Relaxed crystal structures

Sr2Pd4In3 (Cmce), relaxed in r2SCAN:
{"group": "Cmce", "cell": {"a": 6.138, "b": 16.699, "c": 7.686}, "sites": [["Sr", "8f", 0, 0.1036, 0.4167], ["Pd", "8e", 0.25, 0.4302, 0.25], ["Pd", "8f", 0, 0.172, 0.0169], ["In", "4a", 0, 0, 0], ["In", "8e", 0.25, 0.2661, 0.25]]}

Sr2Pd4Tl3 (Cmce), relaxed in r2SCAN:
{"group": "Cmce", "cell": {"a": 6.246, "b": 17.134, "c": 7.657}, "sites": [["Sr", "8f", 0, 0.1033, 0.4158], ["Pd", "8e", 0.25, 0.4276, 0.25], ["Pd", "8f", 0, 0.165, 0.0152], ["Tl", "4a", 0, 0, 0], ["Tl", "8e", 0.25, 0.2631, 0.25]]}

Tb2Al3Ge4 (Cmce), relaxed in PBEsol:
{"group": "Cmce", "cell": {"a": 5.938, "b": 14.624, "c": 7.821}, "sites": [["Tb", "8f", 0, 0.1145, 0.4193], ["Al", "4a", 0, 0, 0], ["Al", "8e", 0.25, 0.2842, 0.25], ["Ge", "8e", 0.25, 0.4557, 0.25], ["Ge", "8f", 0, 0.1848, 0.0521]]}

Nd2Pt4Al3 (Cmce), relaxed in r2SCAN:
{"group": "Cmce", "cell": {"a": 5.663, "b": 15.625, "c": 7.537}, "sites": [["Nd", "8f", 0, 0.1068, 0.4082], ["Pt", "8e", 0.25, 0.4374, 0.25], ["Pt", "8f", 0, 0.184, 0.0245], ["Al", "4a", 0, 0, 0], ["Al", "8e", 0.25, 0.2722, 0.25]]}

Tb2Rh4Ga3 (Cmce), relaxed in r2SCAN:
{"group": "Cmce", "cell": {"a": 5.592, "b": 14.885, "c": 7.345}, "sites": [["Tb", "8f", 0, 0.1082, 0.4184], ["Rh", "8e", 0.25, 0.4383, 0.25], ["Rh", "8f", 0, 0.1791, 0.0209], ["Ga", "4a", 0, 0, 0], ["Ga", "8e", 0.25, 0.2714, 0.25]]}

Na2Pd4Ga3 (Cmce), relaxed in r2SCAN:
{"group": "Cmce", "cell": {"a": 5.611, "b": 14.809, "c": 7.388}, "sites": [["Na", "8f", 0, 0.1006, 0.4071], ["Pd", "8e", 0.25, 0.4346, 0.25], ["Pd", "8f", 0, 0.1785, 0.0171], ["Ga", "4a", 0, 0, 0], ["Ga", "8e", 0.25, 0.2665, 0.25]]}

La2Rh4In3 (Cmce), relaxed in r2SCAN:
{"group": "Cmce", "cell": {"a": 6.005, "b": 17.42, "c": 7.093}, "sites": [["La", "8f", 0, 0.1038, 0.4239], ["Rh", "8e", 0.25, 0.4218, 0.25], ["Rh", "8f", 0, 0.1642, 0.0287], ["In", "4a", 0, 0, 0], ["In", "8e", 0.25, 0.2643, 0.25]]}

La2Rh4Ga3 (Cmce), relaxed in r2SCAN:
{"group": "Cmce", "cell": {"a": 5.71, "b": 15.792, "c": 7.252}, "sites": [["La", "8f", 0, 0.1085, 0.4208], ["Rh", "8e", 0.25, 0.4314, 0.25], ["Rh", "8f", 0, 0.179, 0.0213], ["Ga", "4a", 0, 0, 0], ["Ga", "8e", 0.25, 0.2713, 0.25]]}

Tb2Rh4In3 (Cmce), relaxed in r2SCAN:
{"group": "Cmce", "cell": {"a": 5.87, "b": 16.97, "c": 7.054}, "sites": [["Tb", "8f", 0, 0.1008, 0.4168], ["Rh", "8e", 0.25, 0.4233, 0.25], ["Rh", "8f", 0, 0.1618, 0.0337], ["In", "4a", 0, 0, 0], ["In", "8e", 0.25, 0.2641, 0.25]]}
